Relaxed structures from a DFT study of these cases:
- bis(ethylcyclopentadienyl)ruthenium adsorbed on a full inhibitor layer of (dimethylamino)trimethylsilane (bound by SiMe3(NMe2) → SiC5H14N* + ½ H2; 1.9 per nm²) on bare Ru(0001)
- the reaction Ru(EtCp)2 → C14H17Ru* + H* (by C-H scission; Ru(EtCp)2 = bis(ethylcyclopentadienyl)ruthenium) at a full inhibitor layer of (dimethylamino)trimethylsilane (bound by SiMe3(NMe2) → SiC5H14N* + ½ H2; 1.9 per nm²) on bare Ru(0001)
- the reaction [C5H14NSi]* + Ru(EtCp)2 → EtCp* + [C5H14NSi]Ru(EtCp)* (Ru(EtCp)2 = bis(ethylcyclopentadienyl)ruthenium) at a full inhibitor layer of (dimethylamino)trimethylsilane (bound by SiMe3(NMe2) → SiC5H14N* + ½ H2; 1.9 per nm²) on bare Ru(0001)
- bis(ethylcyclopentadienyl)ruthenium adsorbed on a full inhibitor layer of (dimethylamino)trimethylsilane (bound by SiMe3(NMe2) → SiC5H14N* + ½ H2; 1.9 per nm²), less one molecule per cell, on bare Ru(0001)
- the reaction Ru(EtCp)2 → C14H17Ru* + H* (by C-H scission; Ru(EtCp)2 = bis(ethylcyclopentadienyl)ruthenium) at a full inhibitor layer of (dimethylamino)trimethylsilane (bound by SiMe3(NMe2) → SiC5H14N* + ½ H2; 1.9 per nm²), less one molecule per cell, on bare Ru(0001)

They can include metastable forms and reference structures, such as a clean host or a free molecule. Learned potentials proposed many of the starting structures, and made any amorphous part.

A slab (C29H60N3Ru101Si3), relaxed in r2SCAN+rVV10 with the first 50 atoms held:
196
Lattice="13.485 0 0 -6.7425 11.6784 0 0 0 30" pbc="T T F"
Ru 0 1.557 6
Ru 2.697 1.557 6
Ru 5.394 1.557 6
Ru 8.091 1.557 6
Ru 10.788 1.557 6
Ru -1.349 3.893 6
Ru 1.348 3.893 6
Ru 4.045 3.893 6
Ru 6.742 3.893 6
Ru 9.439 3.893 6
Ru -2.697 6.229 6
Ru 0 6.229 6
Ru 2.697 6.229 6
Ru 5.394 6.229 6
Ru 8.091 6.229 6
Ru -4.046 8.564 6
Ru -1.349 8.564 6
Ru 1.348 8.564 6
Ru 4.045 8.564 6
Ru 6.742 8.564 6
Ru -5.394 10.9 6
Ru -2.697 10.9 6
Ru 0 10.9 6
Ru 2.697 10.9 6
Ru 5.394 10.9 6
Ru 1.348 0.779 8.126
Ru 4.045 0.779 8.126
Ru 6.742 0.779 8.126
Ru 9.439 0.779 8.126
Ru 12.136 0.779 8.126
Ru 0 3.114 8.126
Ru 2.697 3.114 8.126
Ru 5.394 3.114 8.126
Ru 8.091 3.114 8.126
Ru 10.788 3.114 8.126
Ru -1.349 5.45 8.126
Ru 1.348 5.45 8.126
Ru 4.045 5.45 8.126
Ru 6.742 5.45 8.126
Ru 9.439 5.45 8.126
Ru -2.697 7.786 8.126
Ru 0 7.786 8.126
Ru 2.697 7.786 8.126
Ru 5.394 7.786 8.126
Ru 8.091 7.786 8.126
Ru -4.046 10.121 8.126
Ru -1.349 10.121 8.126
Ru 1.348 10.121 8.126
Ru 4.045 10.121 8.126
Ru 6.742 10.121 8.126
Ru 2.704 1.553 10.223
Ru -1.341 3.895 10.245
Ru 6.737 3.886 10.213
Ru -0.002 6.226 10.233
Ru 1.356 8.565 10.24
Ru 0.012 10.892 10.228
Ru 2.707 10.895 10.235
Ru 0.012 1.577 10.257
Ru 5.394 1.558 10.258
Ru 8.094 1.551 10.264
Ru 10.783 1.56 10.252
Ru 1.348 3.888 10.253
Ru 4.053 3.894 10.266
Ru 9.432 3.892 10.264
Ru -2.704 6.24 10.26
Ru 2.699 6.231 10.257
Ru 5.394 6.219 10.251
Ru 8.08 6.213 10.257
Ru -4.048 8.576 10.271
Ru -1.353 8.564 10.252
Ru 4.043 8.57 10.255
Ru 6.744 8.568 10.258
Ru -5.375 10.909 10.264
Ru -2.701 10.898 10.256
Ru 5.387 10.895 10.252
Ru 1.301 0.79 12.339
Ru 4.025 0.799 12.285
Ru 6.737 0.754 12.319
Ru 9.463 0.773 12.32
Ru 12.152 0.765 12.301
Ru 2.723 3.099 12.291
Ru 5.39 3.108 12.294
Ru 8.083 3.139 12.313
Ru 10.764 3.137 12.306
Ru 4.003 5.431 12.307
Ru 9.465 5.436 12.292
Ru -1.372 5.486 12.273
Ru 1.357 5.479 12.282
Ru 0.014 7.747 12.276
Ru 8.094 7.737 12.305
Ru -2.702 7.785 12.322
Ru 2.688 7.803 12.292
Ru 5.396 7.773 12.326
Ru -1.312 10.119 12.311
Ru 1.353 10.131 12.34
Ru 4.027 10.116 12.298
Ru 6.736 10.136 12.287
Ru -0.002 3.189 12.386
Ru 6.725 5.47 12.36
Ru -4.025 10.118 12.406
H 9.409 2.342 13.378
C 0.215 10.798 14.024
C 0.111 0.531 14.117
C 6.623 6.731 14.067
H 12.472 0.777 14.206
H 5.842 7.584 14.194
H 6.766 0.223 14.264
H -0.761 10.271 14.282
H 7.596 7.213 14.356
H -1.785 6.805 14.529
C -4.069 10.079 14.496
H 2.938 2.903 14.604
H 3.879 5.004 14.636
H 6.929 11.224 14.596
N -0.072 3.383 14.684
H -1.96 4.332 14.735
H 6.929 2.633 14.77
H 11.465 2.572 14.849
H 1.627 4.66 14.8
H 2.601 8.317 14.844
H 5.272 3.236 14.878
H 0.058 5.48 14.856
H 7.462 9.054 14.939
H 0.934 7.856 15.078
C -1.466 3.456 15.166
C 0.609 4.596 15.187
H -2.266 11.222 15.208
Si 0.739 1.872 15.259
C -5.159 9.586 15.309
H 4.167 9.671 15.341
H 3.149 1.359 15.406
C 2.552 2.27 15.416
H 3.691 6.594 15.374
C 6.183 3.063 15.462
C 4.179 5.627 15.495
H 9.342 5.931 15.474
C -2.162 6.961 15.536
C 1.733 8.474 15.495
Si 1.286 10.287 15.505
C -3.194 10.722 15.454
Si 6.025 5.822 15.646
N 2.754 11.209 15.623
H 4.844 11.245 15.727
H 8.478 1.349 15.874
H 10.227 1.478 15.88
C 4.014 10.567 15.948
C -3.415 6.497 16.04
N 6.654 4.277 16.08
Ru -3.384 8.671 16.145
C 9.392 0.854 16.206
H 5.947 2.298 16.22
H 8.716 3.782 16.203
H -1.506 3.542 16.26
H 0.64 4.606 16.287
H 2.735 2.802 16.356
H 3.777 5.145 16.391
H -0.515 8.102 16.527
H 1.979 8.109 16.499
C -1.493 7.658 16.583
C -5.003 10 16.667
C 7.862 4.057 16.841
C -3.774 10.722 16.771
H 5.732 7.886 16.927
C 0.144 1.533 17.01
C 6.379 7.01 17.05
H 7.407 7.375 17.045
H -0.728 10.196 16.962
H 4.094 10.289 17.014
C 0.25 10.678 17.025
H 6.822 0.076 17.116
H 12.568 1.282 17.064
H 9.394 0.838 17.31
H 0.704 0.681 17.4
H 8.131 4.948 17.404
C -3.499 6.899 17.41
H 7.79 9.799 17.473
H 7.71 3.237 17.557
H 0.33 2.382 17.674
H 3.373 0.85 17.798
C -2.313 7.623 17.752
H 0.745 10.342 17.943
H 6.161 6.567 18.025
C -3.27 11.45 17.98
H 9.173 6.705 18.095
H -2.198 11.272 18.096
H 0.021 7.121 19.143
C -1.918 8.099 19.112
H -1.506 9.111 19.051
H -5.045 11.41 19.236
C -4.002 11.091 19.267
H -3.989 10.013 19.434
H -2.804 8.156 19.748
H -1.28 6.151 19.832
C -0.886 7.166 19.75
H -3.534 11.574 20.126
H -0.609 7.508 20.749

A slab (C15H42N3Ru100Si3), relaxed in r2SCAN+rVV10 with the first 50 atoms held:
163
Lattice="13.485 0 0 -6.7425 11.6784 0 0 0 25" pbc="T T F"
Ru 0 1.557 6
Ru 2.697 1.557 6
Ru 5.394 1.557 6
Ru 8.091 1.557 6
Ru 10.788 1.557 6
Ru -1.349 3.893 6
Ru 1.348 3.893 6
Ru 4.045 3.893 6
Ru 6.742 3.893 6
Ru 9.439 3.893 6
Ru -2.697 6.229 6
Ru 0 6.229 6
Ru 2.697 6.229 6
Ru 5.394 6.229 6
Ru 8.091 6.229 6
Ru -4.046 8.564 6
Ru -1.349 8.564 6
Ru 1.348 8.564 6
Ru 4.045 8.564 6
Ru 6.742 8.564 6
Ru -5.394 10.9 6
Ru -2.697 10.9 6
Ru 0 10.9 6
Ru 2.697 10.9 6
Ru 5.394 10.9 6
Ru 1.348 0.779 8.126
Ru 4.045 0.779 8.126
Ru 6.742 0.779 8.126
Ru 9.439 0.779 8.126
Ru 12.136 0.779 8.126
Ru 0 3.114 8.126
Ru 2.697 3.114 8.126
Ru 5.394 3.114 8.126
Ru 8.091 3.114 8.126
Ru 10.788 3.114 8.126
Ru -1.349 5.45 8.126
Ru 1.348 5.45 8.126
Ru 4.045 5.45 8.126
Ru 6.742 5.45 8.126
Ru 9.439 5.45 8.126
Ru -2.697 7.786 8.126
Ru 0 7.786 8.126
Ru 2.697 7.786 8.126
Ru 5.394 7.786 8.126
Ru 8.091 7.786 8.126
Ru -4.046 10.121 8.126
Ru -1.349 10.121 8.126
Ru 1.348 10.121 8.126
Ru 4.045 10.121 8.126
Ru 6.742 10.121 8.126
Ru 0.004 1.572 10.25
Ru 2.7 1.56 10.225
Ru 10.78 1.566 10.243
Ru 6.745 3.89 10.227
Ru -0.004 6.221 10.244
Ru -4.047 8.566 10.248
Ru 1.35 8.568 10.246
Ru 4.035 8.568 10.248
Ru 6.742 8.567 10.247
Ru 0.011 10.894 10.221
Ru 5.401 1.557 10.261
Ru 8.087 1.553 10.276
Ru -1.339 3.886 10.259
Ru 1.344 3.886 10.257
Ru 4.055 3.893 10.257
Ru 9.436 3.894 10.268
Ru -2.697 6.231 10.258
Ru 2.697 6.231 10.256
Ru 5.395 6.219 10.251
Ru 8.09 6.22 10.256
Ru -1.352 8.56 10.258
Ru -5.386 10.9 10.259
Ru -2.702 10.899 10.252
Ru 2.691 10.901 10.255
Ru 5.387 10.891 10.25
Ru 1.321 0.752 12.328
Ru 4.013 0.8 12.288
Ru 6.737 0.776 12.34
Ru 9.454 0.813 12.305
Ru 12.132 0.759 12.288
Ru 2.736 3.111 12.282
Ru 5.392 3.12 12.297
Ru 8.088 3.122 12.315
Ru 10.765 3.119 12.293
Ru 4.004 5.426 12.302
Ru 9.487 5.435 12.316
Ru -1.357 5.476 12.295
Ru 1.366 5.469 12.292
Ru -0.003 7.738 12.295
Ru -2.691 7.785 12.301
Ru 2.678 7.78 12.295
Ru 5.386 7.769 12.312
Ru 8.089 7.78 12.319
Ru -4.007 10.107 12.301
Ru -1.363 10.115 12.329
Ru 4.001 10.104 12.311
Ru 6.764 10.156 12.311
Ru 0.022 3.139 12.404
Ru 6.735 5.493 12.367
Ru 1.345 10.112 12.373
C 0.061 0.185 14.015
C 6.699 6.906 13.987
C 0.075 10.782 13.972
H 6.717 0.226 14.229
H 12.433 0.47 14.168
H 5.798 7.619 14.179
H 7.605 7.587 14.214
H -1.001 10.378 14.182
H 3.96 10.191 14.42
H 6.854 10.835 14.454
H 8.342 3.336 14.64
N 0.094 3.052 14.731
H 9.662 5.491 14.651
H 9.644 0.779 14.76
H 3.174 2.016 14.816
H 11.526 2.504 14.879
H 1.962 4.053 14.931
H -1.636 4.244 14.869
H 0.538 5.106 14.947
H 5.042 4.103 15.12
H 1.482 7.759 15.065
Si 0.752 1.428 15.241
C -1.277 3.28 15.242
C 0.934 4.141 15.284
H -0.233 7.925 15.397
H 4.189 5.584 15.526
H 3.469 8.873 15.514
C 3.629 9.95 15.476
H 2.958 0.455 15.586
C 2.588 1.486 15.571
Si 6.601 5.981 15.641
Si 0.837 10.121 15.587
C 8.054 3.596 15.692
C 9.299 5.627 15.702
C 0.761 8.266 15.711
C 9.411 0.431 15.795
C 5.051 4.962 15.796
H 7.09 3.129 15.891
N 8.012 5.014 15.912
H 9.273 6.703 15.888
N 2.463 10.683 15.85
H 8.521 0.963 16.126
H 4.487 10.219 16.108
H 8.816 3.141 16.339
H -1.295 3.294 16.34
H 10.252 0.733 16.431
H 0.921 4.126 16.385
H 10.061 5.179 16.353
H 2.781 1.932 16.552
H 0.918 7.946 16.746
H 4.911 4.615 16.824
H 5.697 7.962 16.826
H 6.431 0.26 16.885
H 12.411 0.865 16.885
C 0.006 1.013 16.917
C 6.579 7.328 16.947
H 7.456 7.977 16.88
H -1.246 10.451 16.862
C -0.231 10.85 16.946
H 0.455 0.078 17.265
H 0.225 1.775 17.671
H 0.153 10.592 17.935
H 6.553 6.901 17.952

A slab (C24H46N2Ru101Si2), relaxed in r2SCAN+rVV10 with the first 50 atoms held:
175
Lattice="13.485 0 0 -6.7425 11.6784 0 0 0 27.5" pbc="T T F"
Ru 0 1.557 6
Ru 2.697 1.557 6
Ru 5.394 1.557 6
Ru 8.091 1.557 6
Ru 10.788 1.557 6
Ru -1.349 3.893 6
Ru 1.348 3.893 6
Ru 4.045 3.893 6
Ru 6.742 3.893 6
Ru 9.439 3.893 6
Ru -2.697 6.229 6
Ru 0 6.229 6
Ru 2.697 6.229 6
Ru 5.394 6.229 6
Ru 8.091 6.229 6
Ru -4.046 8.564 6
Ru -1.349 8.564 6
Ru 1.348 8.564 6
Ru 4.045 8.564 6
Ru 6.742 8.564 6
Ru -5.394 10.9 6
Ru -2.697 10.9 6
Ru 0 10.9 6
Ru 2.697 10.9 6
Ru 5.394 10.9 6
Ru 1.348 0.779 8.126
Ru 4.045 0.779 8.126
Ru 6.742 0.779 8.126
Ru 9.439 0.779 8.126
Ru 12.136 0.779 8.126
Ru 0 3.114 8.126
Ru 2.697 3.114 8.126
Ru 5.394 3.114 8.126
Ru 8.091 3.114 8.126
Ru 10.788 3.114 8.126
Ru -1.349 5.45 8.126
Ru 1.348 5.45 8.126
Ru 4.045 5.45 8.126
Ru 6.742 5.45 8.126
Ru 9.439 5.45 8.126
Ru -2.697 7.786 8.126
Ru 0 7.786 8.126
Ru 2.697 7.786 8.126
Ru 5.394 7.786 8.126
Ru 8.091 7.786 8.126
Ru -4.046 10.121 8.126
Ru -1.349 10.121 8.126
Ru 1.348 10.121 8.126
Ru 4.045 10.121 8.126
Ru 6.742 10.121 8.126
Ru 0.004 1.566 10.245
Ru 2.698 1.563 10.241
Ru 5.397 1.557 10.241
Ru 8.086 1.557 10.246
Ru -1.343 3.895 10.249
Ru 4.049 3.899 10.249
Ru 6.749 3.896 10.25
Ru -4.034 8.563 10.24
Ru -5.392 10.915 10.25
Ru -2.685 10.894 10.242
Ru 5.385 10.899 10.247
Ru 10.781 1.562 10.256
Ru 1.345 3.888 10.26
Ru 9.442 3.908 10.263
Ru -2.713 6.215 10.275
Ru -0.006 6.219 10.258
Ru 2.692 6.229 10.253
Ru 5.395 6.224 10.251
Ru 8.082 6.23 10.257
Ru -1.34 8.563 10.252
Ru 1.349 8.568 10.26
Ru 4.035 8.564 10.253
Ru 6.739 8.563 10.256
Ru 0.006 10.89 10.254
Ru 2.694 10.89 10.254
Ru 1.342 0.743 12.32
Ru 4.058 0.791 12.275
Ru 6.716 0.822 12.274
Ru 9.458 0.788 12.28
Ru 12.098 0.774 12.27
Ru 2.727 3.12 12.302
Ru 5.408 3.117 12.295
Ru 8.08 3.081 12.303
Ru 10.777 3.107 12.282
Ru 4.032 5.441 12.301
Ru -1.335 5.46 12.291
Ru 1.35 5.461 12.294
Ru 2.702 7.744 12.288
Ru -2.672 7.782 12.295
Ru 0.001 7.752 12.306
Ru 5.392 7.774 12.344
Ru 8.107 7.885 12.308
Ru -4.058 10.104 12.278
Ru 4.074 10.135 12.288
Ru 6.748 10.116 12.285
Ru -0.003 3.095 12.4
Ru 6.641 5.384 12.351
Ru -1.366 10.131 12.35
Ru 1.366 10.133 12.383
Ru 9.4 5.461 12.504
H 10.242 4.89 13.971
C 1.176 0.224 14.384
Ru 7.709 6.513 14.358
H 4.954 8.079 14.446
H 9.23 0.477 14.547
H 0.46 7.316 14.538
C -1.569 10.286 14.481
H 8.689 2.845 14.581
H 11.28 3.01 14.642
H 2.988 3.424 14.564
H -6.489 11.356 14.636
H 7.458 0.624 14.702
N -0.087 2.942 14.694
N 1.449 10.315 14.652
H 11.961 1.377 14.807
C 9.55 5.483 14.793
H -2.444 9.713 14.828
H 3.543 10.11 14.789
H -4.717 11.301 14.75
H -1.748 11.331 14.777
H 0.989 4.752 14.933
H -0.776 4.926 14.943
H 4.579 4.964 14.898
H 2.641 8.583 14.854
C 8.33 0.047 15.025
H -2.739 7.387 14.963
C 5.818 7.685 14.997
H 7.263 9.4 14.964
C 12.083 2.423 15.113
C 2.637 9.622 15.18
Si 1.188 1.807 15.33
H 3.648 1.956 15.28
C 0.057 4.294 15.273
C 6.994 8.427 15.341
C 2.831 2.68 15.363
H 2.977 6.679 15.362
Si -0.089 9.652 15.377
H 6.606 3.792 15.466
C -3.072 6.482 15.455
C 0.144 7.81 15.474
C 8.644 3.133 15.652
C 9.351 4.431 15.831
C 5.824 6.466 15.757
H -0.77 7.316 15.797
C 4.705 5.487 15.859
H 6.748 2.124 16.01
H 8.455 0.162 16.111
C 7.186 3.12 16.098
H 9.202 2.359 16.191
H 11.951 2.506 16.2
C 3.388 6.163 16.232
H 0.921 7.585 16.211
H 2.952 3.22 16.307
C 7.715 7.687 16.305
H 2.671 9.663 16.279
H 0.037 4.263 16.373
H 2.647 5.426 16.548
C 7.002 6.478 16.546
H 4.966 4.727 16.597
C -2.845 6.101 16.745
H 8.649 7.973 16.757
C 9.99 4.839 16.971
H 3.52 6.884 17.042
C 0.761 1.457 17.131
H 7.091 3.438 17.14
H -0.113 0.811 17.24
H 7.305 5.699 17.227
C -0.146 10.243 17.167
H -0.362 11.311 17.25
H -2.291 6.658 17.491
H 1.61 0.932 17.578
H 0.595 2.361 17.724
H -0.963 9.711 17.664
H 0.765 10.032 17.733
H 9.994 4.295 17.909

A slab (C24H46N2Ru101Si2), relaxed in r2SCAN+rVV10 with the first 50 atoms held:
175
Lattice="13.485 0 0 -6.7425 11.6784 0 0 0 27.5" pbc="T T F"
Ru 0 1.557 6
Ru 2.697 1.557 6
Ru 5.394 1.557 6
Ru 8.091 1.557 6
Ru 10.788 1.557 6
Ru -1.349 3.893 6
Ru 1.348 3.893 6
Ru 4.045 3.893 6
Ru 6.742 3.893 6
Ru 9.439 3.893 6
Ru -2.697 6.229 6
Ru 0 6.229 6
Ru 2.697 6.229 6
Ru 5.394 6.229 6
Ru 8.091 6.229 6
Ru -4.046 8.564 6
Ru -1.349 8.564 6
Ru 1.348 8.564 6
Ru 4.045 8.564 6
Ru 6.742 8.564 6
Ru -5.394 10.9 6
Ru -2.697 10.9 6
Ru 0 10.9 6
Ru 2.697 10.9 6
Ru 5.394 10.9 6
Ru 1.348 0.779 8.126
Ru 4.045 0.779 8.126
Ru 6.742 0.779 8.126
Ru 9.439 0.779 8.126
Ru 12.136 0.779 8.126
Ru 0 3.114 8.126
Ru 2.697 3.114 8.126
Ru 5.394 3.114 8.126
Ru 8.091 3.114 8.126
Ru 10.788 3.114 8.126
Ru -1.349 5.45 8.126
Ru 1.348 5.45 8.126
Ru 4.045 5.45 8.126
Ru 6.742 5.45 8.126
Ru 9.439 5.45 8.126
Ru -2.697 7.786 8.126
Ru 0 7.786 8.126
Ru 2.697 7.786 8.126
Ru 5.394 7.786 8.126
Ru 8.091 7.786 8.126
Ru -4.046 10.121 8.126
Ru -1.349 10.121 8.126
Ru 1.348 10.121 8.126
Ru 4.045 10.121 8.126
Ru 6.742 10.121 8.126
Ru 0.008 1.57 10.244
Ru 2.697 1.564 10.24
Ru 5.399 1.565 10.241
Ru 10.777 1.568 10.246
Ru 6.745 3.894 10.247
Ru -4.036 8.567 10.235
Ru -1.345 8.56 10.234
Ru 6.742 8.555 10.249
Ru -5.381 10.908 10.243
Ru -2.692 10.889 10.247
Ru 5.383 10.893 10.235
Ru 8.093 1.55 10.252
Ru -1.344 3.888 10.253
Ru 1.346 3.889 10.26
Ru 4.046 3.893 10.253
Ru 9.441 3.905 10.275
Ru -2.714 6.218 10.271
Ru -0.007 6.222 10.256
Ru 2.69 6.227 10.254
Ru 5.395 6.23 10.256
Ru 8.085 6.231 10.259
Ru 1.345 8.567 10.261
Ru 4.044 8.566 10.256
Ru 0.007 10.887 10.255
Ru 2.693 10.893 10.255
Ru 1.312 0.755 12.321
Ru 4.03 0.779 12.292
Ru 6.717 0.779 12.301
Ru 9.456 0.787 12.283
Ru 12.122 0.765 12.286
Ru 2.719 3.121 12.289
Ru 5.374 3.143 12.292
Ru 8.086 3.069 12.311
Ru 10.776 3.089 12.293
Ru 4.031 5.432 12.308
Ru 6.636 5.386 12.343
Ru -1.335 5.475 12.292
Ru 1.335 5.467 12.298
Ru -2.676 7.813 12.294
Ru -0.015 7.757 12.288
Ru 2.707 7.759 12.289
Ru 5.399 7.785 12.333
Ru 8.12 7.9 12.321
Ru -4.033 10.087 12.294
Ru 4.042 10.109 12.28
Ru 6.767 10.138 12.297
Ru -1.356 10.173 12.344
Ru 0.017 3.128 12.414
Ru 1.396 10.085 12.408
Ru 9.408 5.453 12.468
H 10.009 4.598 13.915
C 0.054 0.168 13.993
H 12.427 0.466 14.147
C -1.065 11.447 14.111
H 6.441 0.632 14.199
Ru 7.732 6.533 14.339
H 6.805 10.811 14.406
H 4.768 0.216 14.549
H 5.19 8.334 14.534
H 8.218 2.558 14.561
H -0.878 7.898 14.649
N 0.07 2.97 14.745
H 4.002 5.863 14.749
N 1.442 10.053 14.741
C 9.419 5.265 14.763
H 3.316 11.015 14.842
H 8.675 0.437 14.896
H 3.151 1.949 14.882
H 11.532 2.319 14.884
H 7.038 3.801 14.902
H -1.704 4.078 14.915
H 1.444 7.932 14.923
H 3.04 8.692 14.923
H 1.892 4.034 14.97
H 0.429 5.032 15.016
H -2.477 6.797 15.115
C 5.958 7.797 15.095
C 2.303 11.146 15.24
Si 0.728 1.361 15.262
C -1.311 3.122 15.255
C 0.862 4.074 15.328
C 2.008 8.797 15.276
H 7.618 9.306 15.286
Si -0.273 10.244 15.297
C 7.866 3.252 15.366
C -3.045 5.99 15.534
C 7.202 8.348 15.547
C -1.082 8.589 15.475
H -2.164 8.758 15.477
C 2.552 1.445 15.644
H 4.855 4.587 15.606
H 2.918 0.416 15.726
C 8.949 4.203 15.699
C 4.583 5.646 15.66
C 5.805 6.498 15.686
H 6.516 1.807 16.216
H 2.35 11.142 16.338
H -1.333 3.127 16.351
H 0.846 4.027 16.428
C 7.801 7.41 16.422
H -0.808 8.102 16.416
H 2.015 8.81 16.376
C 7.341 2.445 16.534
C 6.939 6.278 16.502
H 2.708 1.933 16.612
H 12.36 0.704 16.836
C -2.963 5.47 16.788
C -0.051 0.886 16.909
C 9.602 4.362 16.889
H 2.795 5.329 16.857
C 3.717 5.911 16.894
H 8.75 7.518 16.92
H 8.119 1.819 16.976
H 3.452 6.968 16.96
H 7.126 5.391 17.085
C -0.273 10.828 17.088
H -6.324 11.636 17.248
H 6.989 0.076 17.305
H 6.963 3.103 17.321
H -1.316 10.953 17.4
H -2.319 5.82 17.585
H 0.115 1.635 17.688
H 0.151 10.043 17.723
H 9.423 3.784 17.787
H 4.252 5.648 17.81

A slab (C10H28N2Ru100Si2), relaxed in r2SCAN+rVV10 with the first 50 atoms held:
142
Lattice="13.485 0 0 -6.7425 11.6784 0 0 0 25" pbc="T T F"
Ru 0 1.557 6
Ru 2.697 1.557 6
Ru 5.394 1.557 6
Ru 8.091 1.557 6
Ru 10.788 1.557 6
Ru -1.349 3.893 6
Ru 1.348 3.893 6
Ru 4.045 3.893 6
Ru 6.742 3.893 6
Ru 9.439 3.893 6
Ru -2.697 6.229 6
Ru 0 6.229 6
Ru 2.697 6.229 6
Ru 5.394 6.229 6
Ru 8.091 6.229 6
Ru -4.046 8.564 6
Ru -1.349 8.564 6
Ru 1.348 8.564 6
Ru 4.045 8.564 6
Ru 6.742 8.564 6
Ru -5.394 10.9 6
Ru -2.697 10.9 6
Ru 0 10.9 6
Ru 2.697 10.9 6
Ru 5.394 10.9 6
Ru 1.348 0.779 8.126
Ru 4.045 0.779 8.126
Ru 6.742 0.779 8.126
Ru 9.439 0.779 8.126
Ru 12.136 0.779 8.126
Ru 0 3.114 8.126
Ru 2.697 3.114 8.126
Ru 5.394 3.114 8.126
Ru 8.091 3.114 8.126
Ru 10.788 3.114 8.126
Ru -1.349 5.45 8.126
Ru 1.348 5.45 8.126
Ru 4.045 5.45 8.126
Ru 6.742 5.45 8.126
Ru 9.439 5.45 8.126
Ru -2.697 7.786 8.126
Ru 0 7.786 8.126
Ru 2.697 7.786 8.126
Ru 5.394 7.786 8.126
Ru 8.091 7.786 8.126
Ru -4.046 10.121 8.126
Ru -1.349 10.121 8.126
Ru 1.348 10.121 8.126
Ru 4.045 10.121 8.126
Ru 6.742 10.121 8.126
Ru 2.695 1.565 10.239
Ru 5.395 1.568 10.245
Ru 8.095 1.559 10.246
Ru 6.741 3.893 10.248
Ru -0.002 6.227 10.249
Ru -1.346 8.559 10.226
Ru 4.046 8.566 10.248
Ru -2.698 10.888 10.249
Ru 0.008 10.888 10.249
Ru 5.386 10.891 10.246
Ru 0.005 1.568 10.253
Ru 10.776 1.561 10.252
Ru -1.341 3.888 10.26
Ru 1.348 3.888 10.264
Ru 4.045 3.893 10.256
Ru 9.437 3.897 10.261
Ru -2.7 6.226 10.252
Ru 2.696 6.228 10.257
Ru 5.394 6.231 10.251
Ru 8.092 6.23 10.251
Ru -4.049 8.565 10.251
Ru 1.342 8.571 10.261
Ru 6.741 8.558 10.26
Ru -5.385 10.908 10.257
Ru 2.688 10.895 10.257
Ru 12.125 0.749 12.295
Ru 1.3 0.762 12.336
Ru 4.041 0.766 12.3
Ru 6.719 0.798 12.299
Ru 9.442 0.802 12.295
Ru 2.722 3.121 12.295
Ru 8.098 3.126 12.303
Ru 10.749 3.124 12.297
Ru 5.382 3.154 12.301
Ru 4.047 5.449 12.306
Ru 6.743 5.443 12.305
Ru -1.361 5.48 12.291
Ru 1.355 5.47 12.295
Ru 9.44 5.457 12.304
Ru -2.704 7.786 12.299
Ru -0.019 7.761 12.29
Ru 2.711 7.767 12.295
Ru 5.387 7.778 12.307
Ru 8.098 7.781 12.305
Ru -4.045 10.08 12.302
Ru 4.043 10.092 12.288
Ru 6.76 10.11 12.319
Ru -1.355 10.166 12.33
Ru 0.01 3.146 12.407
Ru 1.375 10.096 12.413
C 0.05 0.232 14.037
C -1.183 11.514 14.025
H 12.398 0.453 14.157
H 6.33 0.693 14.17
H 4.64 0.286 14.462
H 6.87 10.886 14.474
N -0.001 3.115 14.724
N 1.319 10.113 14.731
H 11.423 2.582 14.838
H -1.734 4.322 14.811
H -1.055 7.933 14.832
H 3.199 11.064 14.843
H 8.566 0.501 14.87
H 3.052 2.042 14.932
H 1.869 4.108 14.946
H 0.45 5.167 14.915
H 1.304 7.997 14.936
H 2.909 8.74 14.963
C -1.383 3.361 15.201
C 2.183 11.209 15.227
Si 0.619 1.496 15.29
C 0.836 4.206 15.277
C 1.871 8.857 15.292
Si -0.413 10.336 15.261
C -1.237 8.698 15.593
H -2.32 8.856 15.612
C 2.435 1.568 15.7
H 2.782 0.534 15.806
H -1.425 3.391 16.297
H 2.218 11.219 16.324
H 0.8 4.209 16.377
H 1.854 8.879 16.392
H -0.931 8.311 16.57
H 2.596 2.077 16.654
H 12.181 0.927 16.809
H 6.704 0.57 16.853
C -0.23 1.09 16.918
C -0.399 11.22 16.92
H 0.206 0.165 17.306
H -1.427 11.255 17.292
H -0.077 1.863 17.676
H 0.196 10.694 17.672
